Relaxed crystal structures

RbLu(SO4)2 (P2/c), relaxed in r2SCAN:
{"group": "P2/c", "cell": {"a": 8.791, "b": 5.081, "c": 7.591, "beta": 95.73}, "sites": [["Rb", "2e", 0, 0.1866, 0.25], ["Lu", "2f", 0.5, 0.1025, 0.25], ["S", "4g", 0.286, 0.3228, 0.8424], ["O", "4g", 0.1441, 0.3166, 0.9234], ["O", "4g", 0.2812, 0.1515, 0.6832], ["O", "4g", 0.3257, 0.4044, 0.2971], ["O", "4g", 0.4191, 0.2077, 0.9597]]}

RbBaLuTeO6 (F-43m), relaxed in r2SCAN:
{"group": "F-43m", "cell": {"a": 8.297}, "sites": [["Te", "4a", 0, 0, 0], ["Lu", "4b", 0.5, 0.5, 0.5], ["Rb", "4c", 0.25, 0.25, 0.25], ["Ba", "4d", 0.75, 0.75, 0.75], ["O", "24f", 0.2337, 0, 0]]}

Rb2LuIrO6 (Fm-3m), relaxed in r2SCAN:
{"group": "Fm-3m", "cell": {"a": 8.236}, "sites": [["Ir", "4a", 0, 0, 0], ["Lu", "4b", 0.5, 0.5, 0.5], ["Rb", "8c", 0.25, 0.25, 0.25], ["O", "24e", 0.2313, 0, 0]]}

RbBaLuIrO6 (F-43m), relaxed in r2SCAN:
{"group": "F-43m", "cell": {"a": 8.259}, "sites": [["Ir", "4a", 0, 0, 0], ["Lu", "4b", 0.5, 0.5, 0.5], ["Rb", "4c", 0.25, 0.25, 0.25], ["Ba", "4d", 0.75, 0.75, 0.75], ["O", "24f", 0.2344, 0, 0]]}

RbBaLuSeO6 (F-43m), relaxed in r2SCAN:
{"group": "F-43m", "cell": {"a": 8.091}, "sites": [["Se", "4a", 0, 0, 0], ["Lu", "4b", 0.5, 0.5, 0.5], ["Rb", "4c", 0.25, 0.25, 0.25], ["Ba", "4d", 0.75, 0.75, 0.75], ["O", "24f", 0.2259, 0, 0]]}

Rb8Ba6Lu6PdTe7O42 (R-3), relaxed in r2SCAN:
{"group": "R-3", "cell": {"a": 15.472, "c": 14.302}, "sites": [["Pd", "3a", 0, 0, 0], ["Lu", "18f", 0.283, 0.8575, -0.004], ["Te", "3b", 0, 0, 0.5], ["Te", "18f", 0.1891, 0.2373, 0.1661], ["Rb", "6c", 0, 0, 0.2448], ["Rb", "18f", 0.2854, 0.8521, 0.7485], ["Ba", "18f", 0.2859, 0.8576, 0.2503], ["O", "18f", 0.0958, 0.1242, 0.0864], ["O", "18f", 0.3896, 0.9815, 0.0879], ["O", "18f", 0.161, 0.8299, 0.0915], ["O", "18f", 0.3104, 0.7571, 0.0906], ["O", "18f", 0.1813, 0.7264, 0.914], ["O", "18f", 0.4146, 0.8871, 0.9134], ["O", "18f", 0.2644, 0.9628, 0.9105]]}

Rb8Ba6Lu6SnTe7O42 (R-3), relaxed in r2SCAN:
{"group": "R-3", "cell": {"a": 15.479, "c": 14.311}, "sites": [["Sn", "3a", 0, 0, 0], ["Lu", "18f", 0.2831, 0.8576, -0.0039], ["Te", "3b", 0, 0, 0.5], ["Te", "18f", 0.1885, 0.237, 0.1658], ["Rb", "6c", 0, 0, 0.2484], ["Rb", "18f", 0.285, 0.8552, 0.7498], ["Ba", "18f", 0.2859, 0.8577, 0.2504], ["O", "18f", 0.0969, 0.1232, 0.0858], ["O", "18f", 0.3901, 0.9816, 0.0882], ["O", "18f", 0.161, 0.8307, 0.0911], ["O", "18f", 0.3103, 0.757, 0.0907], ["O", "18f", 0.1818, 0.7264, 0.9136], ["O", "18f", 0.4139, 0.8863, 0.9129], ["O", "18f", 0.264, 0.963, 0.911]]}

RbSrLuTeO6 (F-43m), relaxed in r2SCAN:
{"group": "F-43m", "cell": {"a": 8.225}, "sites": [["Te", "4a", 0, 0, 0], ["Lu", "4b", 0.5, 0.5, 0.5], ["Rb", "4c", 0.25, 0.25, 0.25], ["Sr", "4d", 0.75, 0.75, 0.75], ["O", "24f", 0.2344, 0, 0]]}

Rb8Sr6Lu6SnTe7O42 (R-3), relaxed in r2SCAN:
{"group": "R-3", "cell": {"a": 15.351, "c": 14.19}, "sites": [["Sn", "3a", 0, 0, 0], ["Lu", "18f", 0.2835, 0.857, -0.0029], ["Te", "3b", 0, 0, 0.5], ["Te", "18f", 0.1894, 0.2396, 0.1672], ["Rb", "6c", 0, 0, 0.2493], ["Rb", "18f", 0.2844, 0.8551, 0.75], ["Sr", "18f", 0.2845, 0.8574, 0.2496], ["O", "18f", 0.0975, 0.1241, 0.0866], ["O", "18f", 0.3908, 0.978, 0.0879], ["O", "18f", 0.1641, 0.8311, 0.0937], ["O", "18f", 0.3074, 0.7559, 0.0916], ["O", "18f", 0.1782, 0.7242, 0.9167], ["O", "18f", 0.4155, 0.889, 0.9157], ["O", "18f", 0.2692, 0.9664, 0.9106]]}

RbLuSb2O7 (Imma), relaxed in r2SCAN:
{"group": "Imma", "cell": {"a": 7.241, "b": 10.635, "c": 7.595}, "sites": [["Lu", "4a", 0, 0, 0], ["Rb", "4d", 0.25, 0.25, 0.75], ["Sb", "4c", 0.25, 0.25, 0.25], ["Sb", "4b", 0, 0, 0.5], ["O", "4e", 0, 0.25, 0.1538], ["O", "8h", 0, 0.4404, 0.7367], ["O", "16j", 0.2148, 0.3834, 0.4344]]}

RbLuSb2O7 (Ima2), relaxed in r2SCAN:
{"group": "Ima2", "cell": {"a": 7.269, "b": 7.549, "c": 10.712}, "sites": [["Rb", "4a", 0, 0, 0], ["Lu", "4b", 0.25, 0.2325, 0.2747], ["Sb", "4a", 0, 0, 0.499], ["Sb", "4b", 0.25, 0.7458, 0.2458], ["O", "4b", 0.25, 0.0955, 0.4761], ["O", "4b", 0.25, 0.5078, 0.3053], ["O", "4b", 0.25, 0.5158, 0.686], ["O", "8c", 0.037, 0.6832, 0.1287], ["O", "8c", 0.0385, 0.6854, 0.864]]}

RbLuGeTeO7 (Ima2), relaxed in PBEsol:
{"group": "Ima2", "cell": {"a": 6.91, "b": 7.487, "c": 10.568}, "sites": [["Rb", "4a", 0, 0, 0], ["Lu", "4b", 0.25, 0.2274, 0.277], ["Ge", "4a", 0, 0, 0.5032], ["Te", "4b", 0.25, 0.7425, 0.2462], ["O", "4b", 0.25, 0.0857, 0.4763], ["O", "4b", 0.25, 0.5072, 0.3064], ["O", "4b", 0.25, 0.5217, 0.6845], ["O", "8c", 0.0338, 0.6822, 0.1297], ["O", "8c", 0.0412, 0.6885, 0.8649]]}

RbLuPtTeO7 (Ima2), relaxed in PBEsol:
{"group": "Ima2", "cell": {"a": 7.095, "b": 7.522, "c": 10.546}, "sites": [["Rb", "4a", 0, 0, 0], ["Lu", "4b", 0.25, 0.2336, 0.2728], ["Pt", "4a", 0, 0, 0.4961], ["Te", "4b", 0.25, 0.7439, 0.2438], ["O", "4b", 0.25, 0.1245, 0.4836], ["O", "4b", 0.25, 0.5111, 0.3074], ["O", "4b", 0.25, 0.5192, 0.6858], ["O", "8c", 0.0332, 0.6877, 0.133], ["O", "8c", 0.0403, 0.691, 0.8616]]}

Rb6Sr6Lu6Ag2SnTe7O42 (R-3), relaxed in r2SCAN:
{"group": "R-3", "cell": {"a": 15.298, "c": 14.142}, "sites": [["Sn", "3a", 0, 0, 0], ["Lu", "18f", 0.2847, 0.8555, -0.0032], ["Te", "3b", 0, 0, 0.5], ["Te", "18f", 0.1889, 0.2389, 0.1673], ["Ag", "6c", 0, 0, 0.2386], ["Rb", "18f", 0.2841, 0.8558, 0.7493], ["Sr", "18f", 0.284, 0.8575, 0.2504], ["O", "18f", 0.093, 0.1234, 0.0885], ["O", "18f", 0.388, 0.9825, 0.0855], ["O", "18f", 0.1612, 0.8232, 0.093], ["O", "18f", 0.3259, 0.7676, 0.0913], ["O", "18f", 0.1854, 0.72, 0.9185], ["O", "18f", 0.4162, 0.896, 0.9127], ["O", "18f", 0.2615, 0.9607, 0.9093]]}

Rb8Sr6Lu6SnTe7O42 (P-1), relaxed in r2SCAN:
{"group": "P-1", "cell": {"a": 10.049, "b": 10.04, "c": 10.049, "alpha": 99.64, "beta": 99.49, "gamma": 99.45}, "sites": [["Sn", "1a", 0, 0, 0], ["Te", "1h", 0.5, 0.5, 0.5], ["Lu", "2i", 0.2935, 0.5709, 0.1424], ["Lu", "2i", 0.1483, 0.2863, 0.5705], ["Lu", "2i", 0.5649, 0.1416, 0.2825], ["Te", "2i", 0.3516, 0.211, 0.9271], ["Te", "2i", 0.9307, 0.3573, 0.2153], ["Te", "2i", 0.2087, 0.9231, 0.3565], ["Rb", "2i", 0.25, 0.2474, 0.2506], ["Sr", "2i", 0.0355, 0.3196, 0.8928], ["Sr", "2i", 0.8899, 0.0353, 0.3185], ["Rb", "2i", 0.3219, 0.8898, 0.0365], ["Rb", "2i", 0.537, 0.8234, 0.394], ["Rb", "2i", 0.3933, 0.5376, 0.8222], ["Sr", "2i", 0.8156, 0.3911, 0.5354], ["O", "2i", 0.1724, 0.1028, 0.9527], ["O", "2i", 0.9675, 0.1885, 0.105], ["O", "2i", 0.0937, 0.9552, 0.1866], ["O", "2i", 0.4839, 0.6862, 0.107], ["O", "2i", 0.0977, 0.4772, 0.6733], ["O", "2i", 0.7017, 0.1187, 0.4744], ["O", "2i", 0.233, 0.7526, 0.253], ["O", "2i", 0.2383, 0.2378, 0.7626], ["O", "2i", 0.7666, 0.2531, 0.2505], ["O", "2i", 0.3948, 0.5355, 0.3356], ["O", "2i", 0.3303, 0.4024, 0.5315], ["O", "2i", 0.5415, 0.3342, 0.4019], ["O", "2i", 0.0975, 0.4645, 0.1882], ["O", "2i", 0.1602, 0.0813, 0.4594], ["O", "2i", 0.4487, 0.176, 0.0928], ["O", "2i", 0.3029, 0.3725, 0.0222], ["O", "2i", 0.0246, 0.3154, 0.3813], ["O", "2i", 0.3739, 0.0244, 0.325], ["O", "2i", 0.1582, 0.5994, 0.9522], ["O", "2i", 0.9589, 0.1829, 0.6164], ["O", "2i", 0.6257, 0.9579, 0.1794]]}
